Relaxed structures from a DFT study of these cases:
- the reaction Al* + CO(g) → Al(CO)* at a top Al atom (originally bonded to 4 F and 2 O) on amorphous AlOF
- the reaction Al(CO)* + 3 F* → Al vacancy + AlF3(CO)(g) at a top Al atom (originally bonded to 4 F and 2 O) on amorphous AlOF
- the reaction Al* + 3 F* → Al vacancy + AlF3(g) at a top Al atom (originally bonded to 4 F and 2 O) on amorphous AlOF
- the reaction Al* + 3 F* + CO(g) → Al vacancy + AlF3(CO)(g) at a top Al atom (originally bonded to 4 F and 2 O) on amorphous AlOF
- the vacancy left by removing a top Al atom (originally bonded to 4 F and 2 O) and 3 F on amorphous AlOF
- a top Al atom (originally bonded to 4 F and 2 O) carrying 1 CO on amorphous AlOF

They can include metastable forms and reference structures, such as a clean host or a free molecule. Learned potentials proposed many of the starting structures, and made any amorphous part.

A slab (Al36CF36O37), relaxed in r2SCAN+rVV10 with the first 50 atoms held:
110
Lattice="11.8 0 0 0 11.8 0 0 0 30" pbc="T T F"
F 10.697 7.894 6
F 9.956 0.698 6.312
F 0.081 10.541 6.388
F 7.578 2.884 6.626
F 10.168 3.12 6.922
Al 11.182 9.065 7.038
F 0.736 4.896 7.112
F 4.406 11.67 7.09
F 0.494 1.266 7.216
F 5.581 4.692 7.21
Al 8.903 1.732 7.39
Al 10.992 11.716 7.613
F 3.149 5.864 7.743
O 7.801 0.434 7.751
O 10.007 10.14 7.834
Al 11.315 3.894 7.93
F 7.989 8.231 7.868
F 2.638 10.022 7.952
Al 6.657 3.512 8.078
O 0.449 8.503 8.326
O 5.63 2.116 8.474
Al 1.987 4.706 8.517
Al 3.735 11.307 8.586
O 10.121 1.186 8.706
Al 4.669 5.369 8.722
Al 6.506 0.613 8.793
F 8.25 3.054 8.789
O 0.904 3.211 8.783
F 10.396 4.955 8.819
Al 1.187 1.349 8.881
O 0.516 11.398 8.9
O 2.969 1.115 9.017
O 3.532 3.892 8.958
O 5.281 7.063 9.12
Al 8.951 9.459 9.069
Al 6.886 7.761 9.151
Al 1.305 9.852 9.228
F 1.041 6.029 9.378
O 5.343 11.234 9.398
Al 4.187 2.355 9.492
O 6.14 4.533 9.494
Al 11.675 7.544 9.806
O 9.956 8.141 9.762
O 7.263 9.385 9.835
O 7.86 6.577 10.014
F 2.766 10.49 10.148
Al 9.255 0.782 10.188
F 3.42 5.972 10.242
F 9.342 10.8 10.253
O 7.462 0.971 10.381
F 0.83 1.452 10.613
O 0.758 8.879 10.706
Al 5.927 10.297 10.816
Al 6.981 5.277 10.896
Al 4.431 7.238 10.894
O 4.885 8.919 11.001
O 4.946 2.052 11.066
Al 9.276 7.059 11.078
O 10.995 6.382 11.186
Al 6.685 2.133 11.494
F 2.46 3.474 11.531
O 10.113 1.241 11.565
F 0.042 3.518 11.725
O 7.461 3.708 11.674
O 5.598 6.108 11.696
O 4.703 11.166 11.991
F 2.691 1.122 12.133
Al 1.184 2.168 12.156
O 3.219 7.804 12.228
Al 11.641 5.178 12.274
Al 3.752 9.62 12.288
O 8.293 5.925 12.423
O 9.15 8.276 12.374
Al 0.654 9.365 12.383
F 6.948 9.971 12.356
Al 4.523 1.054 12.605
O 2.114 10.261 12.846
O 10.995 10.269 12.842
Al 10.631 0.276 12.854
O 6.331 1.308 13.031
O 1.434 5.432 12.971
Al 2.87 4.177 13.135
O 0.48 0.863 13.209
Al 8.348 4.244 13.201
F 10.268 4.573 13.206
F 0.713 7.888 13.266
Al 9.286 9.81 13.279
F 4.117 2.913 13.368
Al 5.493 6.053 13.446
Al 2.396 6.879 13.496
F 8.571 2.517 13.604
O 9.023 11.587 13.583
F 1.662 3.007 13.744
O 3.814 5.571 13.678
Al 8.251 7.364 13.693
F 6.556 4.738 13.943
O 6.418 7.488 13.912
F 4.712 9.395 13.864
Al 1.893 11.705 13.879
Al 6.483 9.354 14.03
F 3.57 0.468 14.153
Al 7.577 0.728 14.168
O 8.2 9.077 14.456
F 6.538 11.032 14.634
F 9.156 6.568 14.867
F 2.524 7.489 15.034
C 8.698 4.328 15.362
F 1.355 11.259 15.37
F 7.664 1.345 15.702
O 8.881 4.228 16.461

A slab (Al36CF36O37), relaxed in r2SCAN+rVV10 with the first 50 atoms held:
110
Lattice="11.8 0 0 0 11.8 0 0 0 30" pbc="T T F"
F 10.697 7.894 6
F 9.956 0.698 6.312
F 0.081 10.541 6.388
F 7.578 2.884 6.626
F 10.168 3.12 6.922
Al 11.182 9.065 7.038
F 0.736 4.896 7.112
F 4.406 11.67 7.09
F 0.494 1.266 7.216
F 5.581 4.692 7.21
Al 8.903 1.732 7.39
Al 10.992 11.716 7.613
F 3.149 5.864 7.743
O 7.801 0.434 7.751
O 10.007 10.14 7.834
Al 11.315 3.894 7.93
F 7.989 8.231 7.868
F 2.638 10.022 7.952
Al 6.657 3.512 8.078
O 0.449 8.503 8.326
O 5.63 2.116 8.474
Al 1.987 4.706 8.517
Al 3.735 11.307 8.586
O 10.121 1.186 8.706
Al 4.669 5.369 8.722
Al 6.506 0.613 8.793
F 8.25 3.054 8.789
O 0.904 3.211 8.783
F 10.396 4.955 8.819
Al 1.187 1.349 8.881
O 0.516 11.398 8.9
O 2.969 1.115 9.017
O 3.532 3.892 8.958
O 5.281 7.063 9.12
Al 8.951 9.459 9.069
Al 6.886 7.761 9.151
Al 1.305 9.852 9.228
F 1.041 6.029 9.378
O 5.343 11.234 9.398
Al 4.187 2.355 9.492
O 6.14 4.533 9.494
Al 11.675 7.544 9.806
O 9.956 8.141 9.762
O 7.263 9.385 9.835
O 7.86 6.577 10.014
F 2.766 10.49 10.148
Al 9.255 0.782 10.188
F 3.42 5.972 10.242
F 9.342 10.8 10.253
O 7.462 0.971 10.381
F 0.773 1.439 10.601
O 0.767 8.871 10.708
Al 5.942 10.312 10.815
Al 6.993 5.265 10.906
Al 4.461 7.216 10.929
O 4.938 2.048 11.059
Al 9.276 7.049 11.058
O 5.007 8.878 11.124
O 10.99 6.376 11.178
Al 6.678 2.143 11.476
F 2.432 3.433 11.515
O 10.066 1.178 11.616
O 7.497 3.68 11.645
F 0.014 3.485 11.74
O 5.601 6.064 11.733
O 4.703 11.136 12.043
F 2.671 1.089 12.068
Al 1.153 2.118 12.151
O 3.24 7.768 12.242
F 7.189 10.585 12.158
Al 11.631 5.163 12.267
O 9.071 8.26 12.331
O 8.253 5.897 12.416
Al 0.699 9.317 12.396
Al 3.842 9.554 12.408
Al 4.459 1.052 12.576
Al 10.625 0.198 12.878
O 2.155 10.196 12.903
O 11.016 10.185 12.882
O 6.312 1.273 13
O 1.431 5.391 12.952
Al 2.832 4.125 13.118
O 0.479 0.789 13.2
Al 8.345 4.227 13.206
F 10.271 4.609 13.207
F 4.088 2.847 13.344
F 0.729 7.826 13.253
Al 9.313 9.691 13.321
Al 5.485 5.903 13.487
Al 2.405 6.825 13.494
Al 7.312 11.763 13.522
O 9.046 11.468 13.639
F 1.639 2.95 13.733
O 3.791 5.488 13.683
Al 8.183 7.327 13.651
F 8.621 2.63 13.757
F 6.512 4.539 13.889
F 4.796 9.257 13.926
Al 1.868 11.636 13.919
F 3.514 0.469 14.145
O 6.423 7.229 14.135
O 8.072 9.04 14.395
F 9.351 6.732 14.723
F 6.45 10.935 14.746
Al 6.333 8.962 14.853
F 2.531 7.442 15.026
C 8.684 4.597 15.356
F 1.303 11.22 15.407
F 5.949 8.852 16.443
O 8.867 4.53 16.461

A slab (Al36CF36O37), relaxed in r2SCAN+rVV10 with the first 50 atoms held:
110
Lattice="11.8 0 0 0 11.8 0 0 0 30" pbc="T T F"
F 10.697 7.894 6
F 9.956 0.698 6.312
F 0.081 10.541 6.388
F 7.578 2.884 6.626
F 10.168 3.12 6.922
Al 11.182 9.065 7.038
F 0.736 4.896 7.112
F 4.406 11.67 7.09
F 0.494 1.266 7.216
F 5.581 4.692 7.21
Al 8.903 1.732 7.39
Al 10.992 11.716 7.613
F 3.149 5.864 7.743
O 7.801 0.434 7.751
O 10.007 10.14 7.834
Al 11.315 3.894 7.93
F 7.989 8.231 7.868
F 2.638 10.022 7.952
Al 6.657 3.512 8.078
O 0.449 8.503 8.326
O 5.63 2.116 8.474
Al 1.987 4.706 8.517
Al 3.735 11.307 8.586
O 10.121 1.186 8.706
Al 4.669 5.369 8.722
Al 6.506 0.613 8.793
F 8.25 3.054 8.789
O 0.904 3.211 8.783
F 10.396 4.955 8.819
Al 1.187 1.349 8.881
O 0.516 11.398 8.9
O 2.969 1.115 9.017
O 3.532 3.892 8.958
O 5.281 7.063 9.12
Al 8.951 9.459 9.069
Al 6.886 7.761 9.151
Al 1.305 9.852 9.228
F 1.041 6.029 9.378
O 5.343 11.234 9.398
Al 4.187 2.355 9.492
O 6.14 4.533 9.494
Al 11.675 7.544 9.806
O 9.956 8.141 9.762
O 7.263 9.385 9.835
O 7.86 6.577 10.014
F 2.766 10.49 10.148
Al 9.255 0.782 10.188
F 3.42 5.972 10.242
F 9.342 10.8 10.253
O 7.462 0.971 10.381
F 0.761 1.519 10.635
O 9.861 3.425 10.615
O 0.791 8.859 10.712
Al 5.947 10.297 10.809
Al 6.972 5.262 10.913
Al 4.469 7.206 10.934
O 4.918 1.966 11.058
Al 9.304 7.013 11.055
O 5.016 8.864 11.12
O 11.045 6.375 11.152
Al 6.63 2.093 11.498
F 2.493 3.368 11.551
O 10.009 1.045 11.695
C 9.586 3.638 11.687
O 5.578 6.037 11.741
O 7.273 3.673 11.775
F 2.681 1.024 12.111
F 0.105 3.553 12.071
O 4.744 11.102 12.066
Al 1.203 2.116 12.225
F 7.219 10.489 12.17
O 8.27 5.855 12.29
O 3.325 7.741 12.316
Al 0.004 5.348 12.379
Al 0.78 9.247 12.416
O 9.182 8.13 12.452
Al 3.915 9.517 12.475
Al 4.476 1.002 12.604
Al 10.671 0.084 12.924
O 1.66 5.404 12.888
O 2.214 10.149 12.931
O 6.371 1.189 13.018
O 11.103 10.09 12.967
Al 2.94 4.095 13.149
O 0.503 0.754 13.223
F 0.778 7.741 13.248
F 4.199 2.807 13.337
Al 8.231 4.338 13.335
Al 5.494 5.919 13.499
Al 9.439 9.539 13.482
Al 7.384 11.672 13.495
Al 2.535 6.793 13.578
F 10.746 5.32 13.658
Al 8.205 7.155 13.681
O 9.099 11.317 13.706
F 1.788 2.905 13.807
O 3.866 5.449 13.827
Al 1.906 11.599 13.931
F 6.496 4.589 13.99
O 6.43 7.286 14.015
F 4.858 9.273 13.994
F 3.559 0.431 14.172
F 8.636 2.948 14.169
O 8.294 8.767 14.606
F 8.57 5.733 14.663
F 6.637 10.769 14.753
Al 6.449 8.89 14.897
F 2.57 7.487 15.077
F 1.336 11.175 15.414
F 6.025 8.734 16.471
